Relaxed structures: Pnma SrZnO2(100) on I-42d SiO2(110)

2 cells of SrZnO2(100) on 3 of SiO2(110), with [010] along [1-10]; the film is strained by +3.6% and −3.3% in the plane and +0.2% along its normal. The learned potential PET-MAD placed the film on the substrate, for up to three pairs of terminations. DFT then relaxed up to 6 Å on each side of the interface, with the rest of the substrate held and the rest of the film rigid, and the same atoms of each slab alone.

The interface (122 O, 33 Si, 28 Sr and 28 Zn atoms), relaxed in r2SCAN+rVV10:
211
Lattice="4.7502 5.0174 0 -10.3247 5.0174 0 0 0 53.76" pbc="T T F"
O 0.726 2.079 6.608
O -4.573 7.096 6.608
O 0.452 7.096 6.608
Si -3.119 2.477 7.464
Si 1.906 2.477 7.464
Si -3.394 7.495 7.464
O -7.555 3.944 7.743
O -2.53 3.944 7.743
O 2.495 3.944 7.743
O -2.291 1.488 8.43
O -7.591 6.505 8.43
O -2.566 6.505 8.43
Si -7.795 4.988 8.953
Si -2.771 4.988 8.953
Si 2.254 4.988 8.953
O -9.3 4.742 9.485
O -4.275 4.742 9.485
O 0.75 4.742 9.485
O -6.785 4.736 10.181
O -1.76 4.736 10.181
O 3.265 4.736 10.181
Si -10.313 5.017 10.707
Si -5.288 5.017 10.707
Si -0.263 5.017 10.707
O 0.188 1.528 11.195
O -5.112 6.546 11.195
O -0.087 6.546 11.195
O -4.975 4.034 11.946
O 0.05 4.034 11.946
O -5.249 9.051 11.946
Si -5.162 2.509 12.437
Si -0.137 2.509 12.437
Si -5.437 7.526 12.437
O -1.65 2.238 12.928
O -6.95 7.255 12.928
O -1.925 7.255 12.928
O -4.162 2.238 13.673
O 0.863 2.238 13.673
O -4.437 7.255 13.673
Si -2.65 2.509 14.164
Si 2.375 2.509 14.164
Si -2.925 7.526 14.164
O -7.487 4.034 14.655
O -2.462 4.034 14.655
O 2.563 4.034 14.655
O -2.325 1.525 15.401
O -7.625 6.543 15.401
O -2.6 6.543 15.401
Si -7.812 5.017 15.891
Si -2.787 5.017 15.891
Si 2.238 5.017 15.891
O -9.325 4.747 16.382
O -4.3 4.747 16.382
O 0.725 4.747 16.382
O -6.812 4.747 17.128
O -1.787 4.747 17.128
O 3.238 4.747 17.128
Si 0 0 17.619
Si -5.3 5.017 17.619
Si -0.275 5.017 17.619
O 0.188 1.525 18.11
O -5.112 6.543 18.11
O -0.087 6.543 18.11
O -4.975 4.034 18.855
O 0.05 4.034 18.855
O -5.249 9.051 18.855
Si -5.162 2.509 19.346
Si -0.137 2.509 19.346
Si -5.437 7.526 19.346
O -1.661 2.226 19.781
O -1.912 7.201 19.836
O -6.96 7.336 19.872
O 0.844 2.19 20.596
O -4.135 2.316 20.59
O -4.454 7.203 20.563
Si -2.602 2.551 21.049
Si -2.946 7.477 21.043
Si 2.349 2.482 21.115
O -7.549 4.01 21.464
O -2.214 4.031 21.573
O 2.385 3.983 21.709
O -2.25 1.523 22.252
O -7.581 6.482 22.307
O -2.697 6.507 22.289
Si -7.699 4.94 22.77
Si -2.755 4.971 22.792
Si 2.152 5.086 22.852
O -4.238 4.431 23.07
O -9.246 4.747 23.333
O 0.703 5.05 23.505
O -6.696 4.497 23.911
O 3.292 4.855 24.022
Si -0.027 0.525 24.133
O -1.816 4.957 24.114
O -0.544 7.301 24.25
Si -5.195 3.935 24.304
Si -0.409 5.703 24.515
O 0.231 1.799 24.939
O -4.725 4.455 25.692
O -0.094 5.382 26.057
Zn -0.681 2.301 26.62
O -2.558 2.407 26.686
Zn 1.766 5.556 26.753
Sr -2.864 4.971 27.234
Sr -5.184 2.696 27.369
O 0.312 2.238 28.128
O 2.635 4.66 28.061
O -2.448 7.057 28.443
O -4.788 4.633 28.642
Zn -8.975 6.175 29.338
Zn -6.617 8.678 29.329
Sr -1.711 1.677 29.546
Sr 0.666 4.164 29.59
O 0.451 6.741 29.621
O -1.897 4.228 29.651
O -4.744 9.297 29.727
O -7.113 6.785 29.766
Zn -1.469 6.168 29.917
Zn -3.795 3.662 30.009
Sr -4.509 6.705 30.016
Sr -6.885 4.203 30.067
O 0.379 2.061 30.921
O 2.757 4.585 30.904
O -2.315 7.004 31.443
O -4.68 4.468 31.508
Sr -5.403 9.918 32.245
Sr -7.774 7.409 32.255
Zn -0.534 2.934 32.384
Zn 1.844 5.444 32.381
O -7.572 4.843 32.571
O -5.196 7.352 32.571
O -2.41 2.334 32.661
O -0.035 4.843 32.661
Zn -5.698 5.45 32.89
Zn -3.323 7.958 32.89
Sr -2.635 4.913 32.97
Sr -0.26 7.421 32.97
O 0.484 1.964 33.765
O 2.859 4.473 33.765
O -4.807 4.588 34.374
O -2.432 7.097 34.374
Sr -1.679 1.64 35.166
Sr 0.696 4.149 35.166
Zn -8.944 6.114 35.243
Zn -6.569 8.623 35.243
O -1.911 4.215 35.465
O 0.464 6.724 35.465
O -7.073 6.724 35.57
O -4.698 9.233 35.57
Zn -3.784 3.606 35.79
Zn -1.409 6.115 35.79
Sr -6.844 4.148 35.871
Sr -4.469 6.657 35.871
O 0.36 2.078 36.663
O 2.736 4.587 36.663
O -4.675 4.472 37.272
O -2.3 6.981 37.272
Zn -0.537 2.94 38.145
Zn 1.839 5.449 38.145
Sr -7.799 7.422 38.065
Sr -5.424 9.93 38.065
O -7.572 4.843 38.373
O -5.196 7.352 38.373
O -2.41 2.334 38.463
O -0.035 4.843 38.463
Zn -5.698 5.45 38.692
Zn -3.323 7.958 38.692
Sr -2.635 4.913 38.772
Sr -0.26 7.421 38.772
O 0.484 1.964 39.567
O 2.859 4.473 39.567
O -4.807 4.588 40.176
O -2.432 7.097 40.176
Sr -1.679 1.64 40.968
Sr 0.696 4.149 40.968
Zn -8.944 6.114 41.044
Zn -6.569 8.623 41.044
O -1.911 4.215 41.266
O 0.464 6.724 41.266
O -7.073 6.724 41.371
O -4.698 9.233 41.371
Zn -3.784 3.606 41.592
Zn -1.409 6.115 41.592
Sr -6.859 4.15 41.7
Sr -4.484 6.659 41.7
O 0.369 2.067 42.465
O 2.744 4.576 42.465
O -4.708 4.488 43.036
O -2.332 6.997 43.036
Zn -0.522 2.909 43.933
Zn 1.853 5.417 43.933
Sr -7.767 7.388 43.915
Sr -5.392 9.897 43.915
O -7.567 4.82 44.178
O -5.192 7.328 44.178
O -2.415 2.322 44.252
O -0.04 4.831 44.252
Sr -2.66 4.93 44.464
Sr -0.285 7.439 44.464
Zn -5.693 5.424 44.61
Zn -3.318 7.933 44.61
O 0.443 1.998 45.439
O 2.818 4.506 45.439
O -4.657 4.439 45.859
O -2.282 6.947 45.859
Sr -1.62 1.575 46.529
Sr 0.755 4.084 46.529
Zn -3.704 3.543 47.147
Zn -1.329 6.052 47.147
O -1.797 4.113 47.204
O 0.578 6.622 47.204

The strained slab of Pnma SrZnO2(100) alone (56 O, 28 Sr and 28 Zn atoms), relaxed in r2SCAN+rVV10:
112
Lattice="4.7502 5.0174 0 -10.3247 5.0174 0 0 0 33.6" pbc="T T F"
O -2.534 2.463 6.576
Zn -0.625 3.035 6.634
O -0.159 4.972 6.574
Zn 1.75 5.543 6.634
Sr -5.083 2.498 7.251
Sr -2.708 5.006 7.251
O 0.32 2.139 7.918
O 2.695 4.647 7.918
O -4.769 4.579 8.336
O -2.394 7.088 8.336
Zn -8.958 6.166 9.166
Zn -6.583 8.674 9.166
Sr -1.671 1.646 9.334
Sr 0.704 4.154 9.336
O -1.906 4.247 9.498
O 0.469 6.755 9.498
O -7.082 6.768 9.595
O -4.707 9.277 9.594
Zn -3.798 3.659 9.833
Zn -1.423 6.168 9.833
Sr -6.882 4.201 9.876
Sr -4.507 6.71 9.876
O 0.387 2.075 10.736
O 2.762 4.584 10.736
O -4.691 4.502 11.297
O -2.316 7.011 11.297
Sr -7.78 7.427 12.082
Sr -5.405 9.936 12.082
Zn -0.533 2.948 12.199
Zn 1.843 5.457 12.199
O -7.575 4.86 12.404
O -5.2 7.369 12.404
O -2.414 2.351 12.494
O -0.038 4.859 12.494
Zn -5.702 5.466 12.723
Zn -3.327 7.975 12.723
Sr -2.639 4.929 12.803
Sr -0.264 7.438 12.803
O 0.48 1.981 13.598
O 2.855 4.489 13.598
O -4.81 4.605 14.208
O -2.435 7.113 14.208
Sr -1.683 1.657 14.999
Sr 0.692 4.165 14.999
Zn -8.948 6.131 15.076
Zn -6.573 8.64 15.076
O -1.915 4.232 15.298
O 0.46 6.741 15.298
O -7.076 6.741 15.403
O -4.701 9.25 15.403
Zn -3.788 3.623 15.623
Zn -1.413 6.131 15.623
Sr -6.847 4.165 15.705
Sr -4.472 6.674 15.705
O 0.357 2.095 16.496
O 2.732 4.604 16.496
O -4.679 4.489 17.105
O -2.304 6.997 17.105
Sr -7.802 7.438 17.898
Sr -5.427 9.947 17.898
Zn -0.54 2.957 17.978
Zn 1.835 5.465 17.978
O -7.575 4.86 18.206
O -5.2 7.369 18.206
O -2.414 2.351 18.296
O -0.038 4.859 18.296
Zn -5.702 5.466 18.525
Zn -3.327 7.975 18.525
Sr -2.639 4.929 18.605
Sr -0.264 7.438 18.605
O 0.48 1.981 19.4
O 2.855 4.489 19.4
O -4.81 4.605 20.009
O -2.435 7.113 20.009
Sr -1.683 1.657 20.801
Sr 0.692 4.165 20.801
Zn -8.948 6.131 20.878
Zn -6.573 8.64 20.878
O -1.915 4.232 21.099
O 0.46 6.741 21.099
O -7.076 6.741 21.205
O -4.701 9.25 21.205
Zn -3.788 3.623 21.425
Zn -1.413 6.131 21.425
Sr -6.863 4.166 21.533
Sr -4.488 6.675 21.533
O 0.366 2.084 22.298
O 2.741 4.593 22.298
O -4.711 4.504 22.869
O -2.336 7.013 22.869
Sr -7.77 7.405 23.749
Sr -5.395 9.913 23.749
Zn -0.526 2.925 23.766
Zn 1.849 5.434 23.766
O -7.571 4.836 24.012
O -5.195 7.345 24.012
O -2.418 2.339 24.085
O -0.043 4.848 24.085
Sr -2.664 4.946 24.297
Sr -0.289 7.455 24.297
Zn -5.696 5.441 24.443
Zn -3.321 7.949 24.443
O 0.439 2.014 25.272
O 2.814 4.523 25.272
O -4.66 4.455 25.692
O -2.285 6.964 25.692
Sr -1.623 1.592 26.362
Sr 0.752 4.101 26.362
Zn -3.708 3.56 26.98
O -1.8 4.13 27.037
Zn -1.333 6.068 26.98
O 0.575 6.639 27.037

The interface (122 O, 33 Si, 28 Sr and 28 Zn atoms), relaxed in r2SCAN+rVV10:
211
Lattice="4.7502 5.0174 0 -10.3247 5.0174 0 0 0 53.76" pbc="T T F"
O 0.726 2.079 6.569
O -4.573 7.096 6.569
O 0.452 7.096 6.569
Si -3.119 2.477 7.424
Si 1.906 2.477 7.424
Si -3.394 7.495 7.424
O -7.555 3.944 7.703
O -2.53 3.944 7.703
O 2.495 3.944 7.703
O -2.291 1.488 8.391
O -7.591 6.505 8.391
O -2.566 6.505 8.391
Si -7.795 4.988 8.914
Si -2.771 4.988 8.914
Si 2.254 4.988 8.914
O -9.3 4.742 9.445
O -4.275 4.742 9.445
O 0.75 4.742 9.445
O -6.785 4.736 10.141
O -1.76 4.736 10.141
O 3.265 4.736 10.141
Si -10.313 5.017 10.667
Si -5.288 5.017 10.667
Si -0.263 5.017 10.667
O 0.188 1.528 11.155
O -5.112 6.546 11.155
O -0.087 6.546 11.155
O -4.975 4.034 11.906
O 0.05 4.034 11.906
O -5.249 9.051 11.906
Si -5.162 2.509 12.397
Si -0.137 2.509 12.397
Si -5.437 7.526 12.397
O -1.65 2.238 12.888
O -6.95 7.255 12.888
O -1.925 7.255 12.888
O -4.162 2.238 13.633
O 0.863 2.238 13.633
O -4.437 7.255 13.633
Si -2.65 2.509 14.124
Si 2.375 2.509 14.124
Si -2.925 7.526 14.124
O -7.487 4.034 14.615
O -2.462 4.034 14.615
O 2.563 4.034 14.615
O -2.325 1.525 15.361
O -7.625 6.543 15.361
O -2.6 6.543 15.361
Si -7.812 5.017 15.852
Si -2.787 5.017 15.852
Si 2.238 5.017 15.852
O -9.325 4.747 16.343
O -4.3 4.747 16.343
O 0.725 4.747 16.343
O -6.812 4.747 17.088
O -1.787 4.747 17.088
O 3.238 4.747 17.088
Si 0 0 17.579
Si -5.3 5.017 17.579
Si -0.275 5.017 17.579
O 0.188 1.525 18.07
O -5.112 6.543 18.07
O -0.087 6.543 18.07
O -4.975 4.034 18.816
O 0.05 4.034 18.816
O -5.249 9.051 18.816
Si -5.162 2.509 19.306
Si -0.137 2.509 19.306
Si -5.437 7.526 19.306
O -6.952 7.206 19.747
O -1.645 2.251 19.811
O -1.929 7.308 19.836
O -4.185 2.167 20.52
O 0.894 2.307 20.543
O -4.445 7.235 20.558
Si -2.694 2.49 21.012
Si -7.898 7.551 21.006
Si -2.937 7.497 21.082
O -2.658 4.029 21.492
O 2.844 4.025 21.487
O -7.584 3.986 21.661
O -2.405 1.5 22.233
O -7.586 6.551 22.24
O -2.567 6.491 22.302
Si 2.295 4.971 22.693
Si -2.7 4.96 22.806
Si -7.842 5.072 22.816
O 0.799 4.449 22.937
O -9.3 4.931 23.461
O -4.183 4.859 23.524
O -1.629 4.457 23.866
O -0.171 2.23 24.03
O -6.742 4.85 24.006
O 3.237 4.958 24.02
Si -0.119 3.872 24.171
Si -0.078 0.656 24.411
Si -5.316 5.258 24.554
O 0.44 4.342 25.541
O -5.111 5.903 25.922
O 0.189 0.469 25.981
Sr 2.221 5.607 26.659
O -7.202 8.235 26.941
Zn -5.436 8.959 27.174
Sr 0.723 2.692 27.323
Zn -6.262 6.544 27.484
O -1.723 2.467 28.032
O 0.597 5.131 28.247
O -4.885 7.808 28.531
O -7.213 5.463 28.663
Sr -1.58 4.805 29.438
Zn -0.978 1.742 29.648
Sr -4.027 2.347 29.598
Zn 1.54 4.378 29.716
O -4.164 4.899 29.797
O -1.794 7.411 29.849
O 0.944 2.418 29.887
Zn -6.1 4.362 29.881
Zn -3.69 6.829 29.901
O 3.417 4.873 30.053
Sr -9.07 4.817 30.231
Sr -6.761 7.363 30.313
O -1.94 2.78 30.996
O 0.455 5.281 31.057
O -4.571 7.667 31.524
O -6.948 5.152 31.564
Sr 0.243 3.09 32.394
Zn -2.833 3.647 32.466
Sr 2.633 5.6 32.454
Zn -0.47 6.151 32.483
O 0.478 0.507 32.683
O 2.853 3.015 32.683
O -4.685 3.015 32.773
O -2.31 5.524 32.773
Zn -7.973 6.13 33.002
Zn -5.598 8.639 33.002
Sr -4.91 5.593 33.082
Sr -2.535 8.102 33.082
O -1.791 2.645 33.877
O 0.584 5.154 33.877
O -7.082 5.269 34.486
O -4.706 7.777 34.486
Sr -3.954 2.321 35.278
Sr -1.579 4.83 35.278
Zn -0.895 1.778 35.355
Zn 1.48 4.286 35.355
O -4.186 4.896 35.577
O -1.811 7.405 35.577
O 0.977 2.388 35.682
O 3.352 4.897 35.682
Zn -6.059 4.287 35.902
Zn -3.684 6.795 35.902
Sr -9.119 4.829 35.984
Sr -6.744 7.338 35.984
O -1.914 2.759 36.775
O 0.461 5.268 36.775
O -6.95 5.153 37.384
O -4.575 7.662 37.384
Sr 0.251 3.085 38.177
Sr 2.626 5.594 38.177
Zn -2.811 3.621 38.257
Zn -0.436 6.13 38.257
O 0.478 0.507 38.485
O 2.853 3.015 38.485
O -4.685 3.015 38.575
O -2.31 5.524 38.575
Zn -7.973 6.13 38.804
Zn -5.598 8.639 38.804
Sr -4.91 5.593 38.884
Sr -2.535 8.102 38.884
O -1.791 2.645 39.679
O 0.584 5.154 39.679
O -7.082 5.269 40.288
O -4.706 7.777 40.288
Sr -3.954 2.321 41.08
Sr -1.579 4.83 41.08
Zn -0.895 1.778 41.157
Zn 1.48 4.286 41.157
O -4.186 4.896 41.379
O -1.811 7.405 41.379
O 0.977 2.388 41.484
O 3.352 4.897 41.484
Zn -6.059 4.287 41.704
Sr -9.137 4.834 41.731
Zn -3.684 6.795 41.704
Sr -6.761 7.343 41.731
O -1.922 2.762 42.556
O 0.453 5.271 42.556
O -7.001 5.189 43.13
O -4.625 7.698 43.13
Sr 0.178 3.15 44.002
Sr 2.553 5.658 44.002
O -4.805 3.11 44.11
Zn -2.86 3.648 44.09
O -2.43 5.618 44.11
Zn -0.485 6.157 44.09
O -9.844 5.503 44.451
Zn -7.975 6.111 44.519
O -7.469 8.012 44.451
Zn -5.6 8.62 44.519
Sr -4.903 5.584 44.62
Sr -2.528 8.093 44.62
O -1.804 2.644 45.361
O 0.571 5.152 45.361
O -7.105 5.289 46.091
O -4.73 7.798 46.091
Zn -1.043 1.935 46.854
Zn 1.332 4.444 46.854
Sr -9.293 4.985 47.02
Sr -6.918 7.494 47.02
O 0.852 2.515 47.217
O 3.227 5.024 47.217

The strained slab of Pnma SrZnO2(100) alone (56 O, 28 Sr and 28 Zn atoms), relaxed in r2SCAN+rVV10:
112
Lattice="4.7502 5.0174 0 -10.3247 5.0174 0 0 0 33.6" pbc="T T F"
O 0.216 0.554 6.463
Sr 2.603 5.645 6.619
O -7.205 8.181 6.66
Sr 0.739 2.691 7.121
Zn -5.286 8.93 7.121
Zn -6.542 6.616 7.421
O -1.76 2.619 7.904
O 0.635 5.137 7.908
O -4.955 7.609 8.375
O -7.171 5.353 8.553
Sr -1.57 4.829 9.278
Sr -3.996 2.363 9.367
Zn -0.955 1.787 9.459
Zn 1.516 4.399 9.466
O 0.969 2.437 9.66
O -4.126 4.851 9.743
O -1.797 7.388 9.724
Zn -6.062 4.329 9.804
O 3.397 4.904 9.788
Zn -3.705 6.796 9.77
Sr -9.081 4.819 10.022
Sr -6.777 7.37 10.201
O -1.918 2.779 10.836
O 0.459 5.295 10.836
O -6.966 5.165 11.41
O -4.588 7.691 11.356
Sr 0.232 3.113 12.232
Zn -2.85 3.67 12.272
Sr 2.622 5.627 12.264
Zn -0.478 6.17 12.28
O 0.467 0.525 12.509
O 2.842 3.034 12.509
O -4.696 3.034 12.599
O -2.321 5.542 12.599
Zn -7.984 6.149 12.828
Zn -5.609 8.658 12.828
Sr -4.922 5.612 12.908
Sr -2.546 8.121 12.908
O -1.803 2.664 13.703
O 0.573 5.172 13.703
O -7.093 5.288 14.312
O -4.718 7.796 14.312
Sr -3.966 2.34 15.104
Sr -1.59 4.848 15.104
Zn -0.906 1.796 15.181
Zn 1.469 4.305 15.181
O -4.198 4.915 15.402
O -1.823 7.423 15.402
O 0.966 2.406 15.508
O 3.341 4.915 15.508
Zn -6.07 4.306 15.728
Zn -3.695 6.814 15.728
Sr -9.13 4.848 15.809
Sr -6.755 7.357 15.809
O -1.926 2.778 16.601
O 0.449 5.286 16.601
O -6.962 5.172 17.209
O -4.586 7.68 17.209
Sr 0.24 3.104 18.003
Sr 2.615 5.612 18.003
Zn -2.823 3.64 18.082
Zn -0.448 6.148 18.082
O 0.467 0.525 18.31
O 2.842 3.034 18.31
O -4.696 3.034 18.4
O -2.321 5.542 18.4
Zn -7.984 6.149 18.629
Zn -5.609 8.658 18.629
Sr -4.922 5.612 18.709
Sr -2.546 8.121 18.709
O -1.803 2.664 19.504
O 0.573 5.172 19.504
O -7.093 5.288 20.113
O -4.718 7.796 20.113
Sr -3.966 2.34 20.905
Sr -1.59 4.848 20.905
Zn -0.906 1.796 20.982
Zn 1.469 4.305 20.982
O -4.198 4.915 21.204
O -1.823 7.423 21.204
O 0.966 2.406 21.309
O 3.341 4.915 21.309
Zn -6.07 4.306 21.529
Zn -3.695 6.814 21.529
Sr -9.148 4.853 21.556
Sr -6.773 7.362 21.556
O -1.934 2.781 22.381
O 0.442 5.29 22.381
O -7.012 5.208 22.956
O -4.637 7.716 22.956
Sr 0.167 3.168 23.827
Sr 2.542 5.677 23.827
O -4.817 3.128 23.936
Zn -2.871 3.667 23.916
O -2.442 5.637 23.936
Zn -0.496 6.175 23.916
O 0.469 0.504 24.277
O 2.844 3.013 24.277
Zn -7.986 6.13 24.345
Zn -5.611 8.639 24.345
Sr -4.915 5.603 24.445
Sr -2.54 8.111 24.445
O -1.815 2.662 25.187
O 0.56 5.171 25.187
O -7.116 5.308 25.917
O -4.741 7.817 25.917
Zn -1.055 1.954 26.68
Zn 1.32 4.463 26.68
Sr -9.304 5.004 26.845
Sr -6.929 7.513 26.845
O 0.84 2.534 27.042
O 3.216 5.043 27.042
